Relaxed structures from a DFT study of AlCl3 adsorbed on Al-terminated Al3Ti(110)

They can include metastable forms and reference structures, such as a clean host or a free molecule. Learned potentials proposed many of the starting structures, and made any amorphous part.

A slab (Al67Cl3Ti18), relaxed in rev-vdW-DF2 with the first 48 atoms held:
88
Lattice="10.842 0 0 -2.7105 12.9145 0 0 0 25" pbc="T T F"
Al 1.355 2.152 6
Al 4.066 2.152 6
Al 6.776 2.152 6
Al 9.487 2.152 6
Al -1.355 6.457 6
Al 1.355 6.457 6
Al 4.066 6.457 6
Al 6.776 6.457 6
Al -1.355 10.762 6
Al 1.355 10.762 6
Al 4.066 10.762 6
Al 6.776 10.762 6
Al 0 0 7.355
Ti 2.711 0 7.355
Al 5.421 0 7.355
Ti 8.132 0 7.355
Ti 0 4.305 7.355
Al 2.71 4.305 7.355
Ti 5.421 4.305 7.355
Al 8.132 4.305 7.355
Al 0 8.61 7.355
Ti 2.711 8.61 7.355
Al 5.421 8.61 7.355
Ti 8.131 8.61 7.355
Al 1.355 2.152 8.71
Al 4.066 2.152 8.71
Al 6.776 2.152 8.71
Al 9.487 2.152 8.71
Al -1.355 6.457 8.71
Al 1.355 6.457 8.71
Al 4.066 6.457 8.71
Al 6.776 6.457 8.71
Al -1.355 10.762 8.71
Al 1.355 10.762 8.71
Al 4.066 10.762 8.71
Al 6.776 10.762 8.71
Ti 0 0 10.066
Al 2.711 0 10.066
Ti 5.421 0 10.066
Al 8.132 0 10.066
Al 0 4.305 10.066
Ti 2.71 4.305 10.066
Al 5.421 4.305 10.066
Ti 8.132 4.305 10.066
Ti 0 8.61 10.066
Al 2.711 8.61 10.066
Ti 5.421 8.61 10.066
Al 8.131 8.61 10.066
Al 4.067 2.15 11.404
Al 1.357 2.152 11.376
Al 6.779 2.154 11.386
Al 9.492 2.157 11.426
Al -1.35 6.452 11.424
Al 1.358 6.457 11.378
Al 4.067 6.46 11.406
Al 6.779 6.457 11.384
Al -1.359 10.761 11.411
Al 1.351 10.758 11.408
Al 4.062 10.764 11.41
Al 6.774 10.765 11.411
Ti 2.709 -0.001 12.782
Ti 8.121 0.012 12.781
Ti 0.023 4.305 12.809
Ti 5.431 4.304 12.769
Ti 2.709 8.606 12.78
Ti 8.122 8.602 12.782
Al 2.743 4.306 12.911
Al 10.834 0.027 12.993
Al 8.143 4.303 12.961
Al -0.008 8.579 12.989
Al 5.414 8.625 12.966
Al 2.702 12.901 12.962
Al 6.748 2.144 14.023
Al 1.401 2.16 13.995
Al 1.403 6.45 13.997
Al 6.748 6.467 14.021
Al 4.074 2.16 14.061
Al 4.075 6.45 14.063
Al -1.365 10.752 14.065
Al 1.347 10.76 14.062
Al 4.064 10.766 14.067
Al 6.774 10.769 14.066
Al 9.457 2.137 14.174
Al 9.457 6.469 14.171
Al 0.032 4.305 15.542
Cl 9.583 2.563 16.498
Cl -1.261 6.048 16.495
Cl 1.743 4.304 16.874

A slab (Al67Cl3Ti18), relaxed in rev-vdW-DF2 with the first 48 atoms held:
88
Lattice="10.842 0 0 -2.7105 12.9145 0 0 0 25" pbc="T T F"
Al 1.355 2.152 6
Al 4.066 2.152 6
Al 6.776 2.152 6
Al 9.487 2.152 6
Al -1.355 6.457 6
Al 1.355 6.457 6
Al 4.066 6.457 6
Al 6.776 6.457 6
Al -1.355 10.762 6
Al 1.355 10.762 6
Al 4.066 10.762 6
Al 6.776 10.762 6
Al 0 0 7.355
Ti 2.711 0 7.355
Al 5.421 0 7.355
Ti 8.132 0 7.355
Ti 0 4.305 7.355
Al 2.71 4.305 7.355
Ti 5.421 4.305 7.355
Al 8.132 4.305 7.355
Al 0 8.61 7.355
Ti 2.711 8.61 7.355
Al 5.421 8.61 7.355
Ti 8.131 8.61 7.355
Al 1.355 2.152 8.71
Al 4.066 2.152 8.71
Al 6.776 2.152 8.71
Al 9.487 2.152 8.71
Al -1.355 6.457 8.71
Al 1.355 6.457 8.71
Al 4.066 6.457 8.71
Al 6.776 6.457 8.71
Al -1.355 10.762 8.71
Al 1.355 10.762 8.71
Al 4.066 10.762 8.71
Al 6.776 10.762 8.71
Ti 0 0 10.066
Al 2.711 0 10.066
Ti 5.421 0 10.066
Al 8.132 0 10.066
Al 0 4.305 10.066
Ti 2.71 4.305 10.066
Al 5.421 4.305 10.066
Ti 8.132 4.305 10.066
Ti 0 8.61 10.066
Al 2.711 8.61 10.066
Ti 5.421 8.61 10.066
Al 8.131 8.61 10.066
Al 6.782 2.147 11.425
Al 1.356 2.155 11.406
Al 4.068 2.152 11.384
Al 9.489 2.152 11.378
Al 1.352 6.459 11.41
Al 4.063 6.46 11.411
Al 6.773 6.456 11.411
Al 9.483 6.453 11.408
Al -1.354 10.759 11.404
Al 1.358 10.763 11.386
Al 4.071 10.767 11.427
Al 6.778 10.762 11.376
Ti 2.72 -0.001 12.769
Ti 8.155 0.001 12.808
Ti -0.001 4.302 12.78
Ti 5.412 4.297 12.782
Ti 2.7 8.622 12.782
Ti 8.13 8.608 12.782
Al 0.032 0.001 12.911
Al 2.703 4.32 12.966
Al 8.124 4.274 12.988
Al -0.009 8.596 12.962
Al 5.413 8.637 12.992
Al 2.722 12.913 12.962
Al 9.535 2.146 13.996
Al 4.038 2.162 14.022
Al 1.327 10.753 14.023
Al 6.822 10.769 13.994
Al 1.364 2.146 14.062
Al 6.767 6.447 14.065
Al 1.354 6.462 14.067
Al 4.063 6.464 14.066
Al 9.479 6.455 14.062
Al -1.348 10.77 14.06
Al 6.747 2.165 14.172
Al 4.036 10.747 14.175
Al 8.161 -0.001 15.541
Cl 6.873 1.744 16.498
Cl 4.159 11.173 16.5
Cl 7.158 12.91 16.875

A slab (Al67Cl3Ti18), relaxed in rev-vdW-DF2 with the first 48 atoms held:
88
Lattice="10.842 0 0 -2.7105 12.9145 0 0 0 25" pbc="T T F"
Al 1.355 2.152 6
Al 4.066 2.152 6
Al 6.776 2.152 6
Al 9.487 2.152 6
Al -1.355 6.457 6
Al 1.355 6.457 6
Al 4.066 6.457 6
Al 6.776 6.457 6
Al -1.355 10.762 6
Al 1.355 10.762 6
Al 4.066 10.762 6
Al 6.776 10.762 6
Al 0 0 7.355
Ti 2.711 0 7.355
Al 5.421 0 7.355
Ti 8.132 0 7.355
Ti 0 4.305 7.355
Al 2.71 4.305 7.355
Ti 5.421 4.305 7.355
Al 8.132 4.305 7.355
Al 0 8.61 7.355
Ti 2.711 8.61 7.355
Al 5.421 8.61 7.355
Ti 8.131 8.61 7.355
Al 1.355 2.152 8.71
Al 4.066 2.152 8.71
Al 6.776 2.152 8.71
Al 9.487 2.152 8.71
Al -1.355 6.457 8.71
Al 1.355 6.457 8.71
Al 4.066 6.457 8.71
Al 6.776 6.457 8.71
Al -1.355 10.762 8.71
Al 1.355 10.762 8.71
Al 4.066 10.762 8.71
Al 6.776 10.762 8.71
Ti 0 0 10.066
Al 2.711 0 10.066
Ti 5.421 0 10.066
Al 8.132 0 10.066
Al 0 4.305 10.066
Ti 2.71 4.305 10.066
Al 5.421 4.305 10.066
Ti 8.132 4.305 10.066
Ti 0 8.61 10.066
Al 2.711 8.61 10.066
Ti 5.421 8.61 10.066
Al 8.131 8.61 10.066
Al 6.782 2.147 11.424
Al 1.356 2.155 11.406
Al 4.068 2.152 11.383
Al 9.489 2.152 11.378
Al 1.352 6.459 11.41
Al 4.063 6.46 11.411
Al 6.773 6.457 11.411
Al 9.482 6.453 11.408
Al -1.354 10.76 11.404
Al 1.358 10.764 11.386
Al 4.071 10.767 11.426
Al 6.778 10.762 11.375
Ti 2.721 0 12.769
Ti 8.155 0.001 12.808
Ti -0.001 4.302 12.781
Ti 5.412 4.297 12.782
Ti 2.7 8.623 12.781
Ti 8.131 8.609 12.782
Al 0.033 0.003 12.911
Al 5.433 0 12.961
Al 2.704 4.322 12.966
Al 8.124 4.277 12.989
Al -0.008 8.597 12.962
Al 5.413 8.637 12.992
Al 9.535 2.146 13.997
Al 4.039 2.163 14.022
Al 1.328 10.754 14.023
Al 6.823 10.771 13.994
Al 1.365 2.146 14.063
Al 6.767 6.448 14.066
Al 1.354 6.462 14.067
Al 4.064 6.465 14.067
Al 9.479 6.456 14.062
Al -1.347 10.771 14.06
Al 6.748 2.166 14.17
Al 4.036 10.748 14.174
Al 8.163 0.001 15.542
Cl 6.87 1.745 16.495
Cl 4.161 11.173 16.497
Cl 9.874 0.007 16.873

A slab (Al67Cl3Ti18), relaxed in rev-vdW-DF2 with the first 48 atoms held:
88
Lattice="10.842 0 0 -2.7105 12.9145 0 0 0 25" pbc="T T F"
Al 1.355 2.152 6
Al 4.066 2.152 6
Al 6.776 2.152 6
Al 9.487 2.152 6
Al -1.355 6.457 6
Al 1.355 6.457 6
Al 4.066 6.457 6
Al 6.776 6.457 6
Al -1.355 10.762 6
Al 1.355 10.762 6
Al 4.066 10.762 6
Al 6.776 10.762 6
Al 0 0 7.355
Ti 2.711 0 7.355
Al 5.421 0 7.355
Ti 8.132 0 7.355
Ti 0 4.305 7.355
Al 2.71 4.305 7.355
Ti 5.421 4.305 7.355
Al 8.132 4.305 7.355
Al 0 8.61 7.355
Ti 2.711 8.61 7.355
Al 5.421 8.61 7.355
Ti 8.131 8.61 7.355
Al 1.355 2.152 8.71
Al 4.066 2.152 8.71
Al 6.776 2.152 8.71
Al 9.487 2.152 8.71
Al -1.355 6.457 8.71
Al 1.355 6.457 8.71
Al 4.066 6.457 8.71
Al 6.776 6.457 8.71
Al -1.355 10.762 8.71
Al 1.355 10.762 8.71
Al 4.066 10.762 8.71
Al 6.776 10.762 8.71
Ti 0 0 10.066
Al 2.711 0 10.066
Ti 5.421 0 10.066
Al 8.132 0 10.066
Al 0 4.305 10.066
Ti 2.71 4.305 10.066
Al 5.421 4.305 10.066
Ti 8.132 4.305 10.066
Ti 0 8.61 10.066
Al 2.711 8.61 10.066
Ti 5.421 8.61 10.066
Al 8.131 8.61 10.066
Al 4.06 2.147 11.426
Al 1.353 2.152 11.376
Al 6.773 2.151 11.385
Al 9.485 2.155 11.404
Al -1.351 6.461 11.408
Al 1.359 6.458 11.411
Al 4.068 6.454 11.411
Al 6.78 6.455 11.41
Al -1.358 10.762 11.378
Al 1.35 10.767 11.424
Al 4.063 10.763 11.384
Al 6.775 10.76 11.406
Ti 2.687 -0.001 12.808
Ti 8.122 0.001 12.769
Ti 0.001 4.306 12.782
Ti 5.431 4.293 12.781
Ti 2.72 8.617 12.782
Ti 8.133 8.613 12.78
Al 10.809 -0.001 12.911
Al 5.409 0.002 12.961
Al 2.718 4.278 12.994
Al 8.14 4.318 12.962
Al 0.008 8.64 12.988
Al 5.428 8.594 12.966
Al 1.31 2.144 13.995
Al 6.804 2.161 14.023
Al -1.404 10.769 13.996
Al 4.094 10.752 14.022
Al 9.479 2.144 14.06
Al -1.347 6.46 14.062
Al 1.365 6.468 14.065
Al 4.068 6.45 14.066
Al 6.778 6.453 14.067
Al 6.767 10.769 14.063
Al 4.095 2.167 14.174
Al 1.385 10.749 14.171
Al 2.68 -0.001 15.542
Cl 3.974 1.738 16.498
Cl 1.257 11.169 16.496
Cl 0.967 0.002 16.872

A slab (Al67Cl3Ti18), relaxed in rev-vdW-DF2 with the first 48 atoms held:
88
Lattice="10.842 0 0 -2.7105 12.9145 0 0 0 25" pbc="T T F"
Al 1.355 2.152 6
Al 4.066 2.152 6
Al 6.776 2.152 6
Al 9.487 2.152 6
Al -1.355 6.457 6
Al 1.355 6.457 6
Al 4.066 6.457 6
Al 6.776 6.457 6
Al -1.355 10.762 6
Al 1.355 10.762 6
Al 4.066 10.762 6
Al 6.776 10.762 6
Al 0 0 7.355
Ti 2.711 0 7.355
Al 5.421 0 7.355
Ti 8.132 0 7.355
Ti 0 4.305 7.355
Al 2.71 4.305 7.355
Ti 5.421 4.305 7.355
Al 8.132 4.305 7.355
Al 0 8.61 7.355
Ti 2.711 8.61 7.355
Al 5.421 8.61 7.355
Ti 8.131 8.61 7.355
Al 1.355 2.152 8.71
Al 4.066 2.152 8.71
Al 6.776 2.152 8.71
Al 9.487 2.152 8.71
Al -1.355 6.457 8.71
Al 1.355 6.457 8.71
Al 4.066 6.457 8.71
Al 6.776 6.457 8.71
Al -1.355 10.762 8.71
Al 1.355 10.762 8.71
Al 4.066 10.762 8.71
Al 6.776 10.762 8.71
Ti 0 0 10.066
Al 2.711 0 10.066
Ti 5.421 0 10.066
Al 8.132 0 10.066
Al 0 4.305 10.066
Ti 2.71 4.305 10.066
Al 5.421 4.305 10.066
Ti 8.132 4.305 10.066
Ti 0 8.61 10.066
Al 2.711 8.61 10.066
Ti 5.421 8.61 10.066
Al 8.131 8.61 10.066
Al 9.481 2.148 11.427
Al 1.352 2.151 11.385
Al 4.064 2.155 11.404
Al 6.774 2.152 11.376
Al -1.353 6.454 11.411
Al 1.359 6.456 11.41
Al 4.07 6.461 11.408
Al 6.78 6.458 11.411
Al -1.358 10.763 11.384
Al 1.354 10.76 11.406
Al 4.063 10.762 11.378
Al 6.771 10.768 11.424
Ti 2.701 0.001 12.769
Ti 8.108 -0.001 12.809
Ti 0.011 4.293 12.781
Ti 5.422 4.306 12.782
Ti 2.712 8.613 12.78
Ti 8.141 8.617 12.782
Al 5.388 -0.001 12.911
Al 10.83 0.001 12.961
Al 2.719 4.318 12.962
Al 8.139 4.278 12.993
Al 0.007 8.594 12.966
Al 5.429 8.64 12.988
Al 6.731 2.145 13.995
Al 1.383 2.161 14.023
Al -1.327 10.753 14.022
Al 4.017 10.769 13.997
Al 4.058 2.144 14.061
Al -1.353 6.45 14.066
Al 1.357 6.453 14.067
Al 4.074 6.46 14.062
Al 6.786 6.468 14.065
Al 1.346 10.769 14.063
Al 9.517 2.167 14.174
Al 6.806 10.749 14.17
Al 8.1 -0.001 15.543
Cl 9.397 1.736 16.498
Cl 6.677 11.167 16.495
Cl 6.388 0.003 16.874
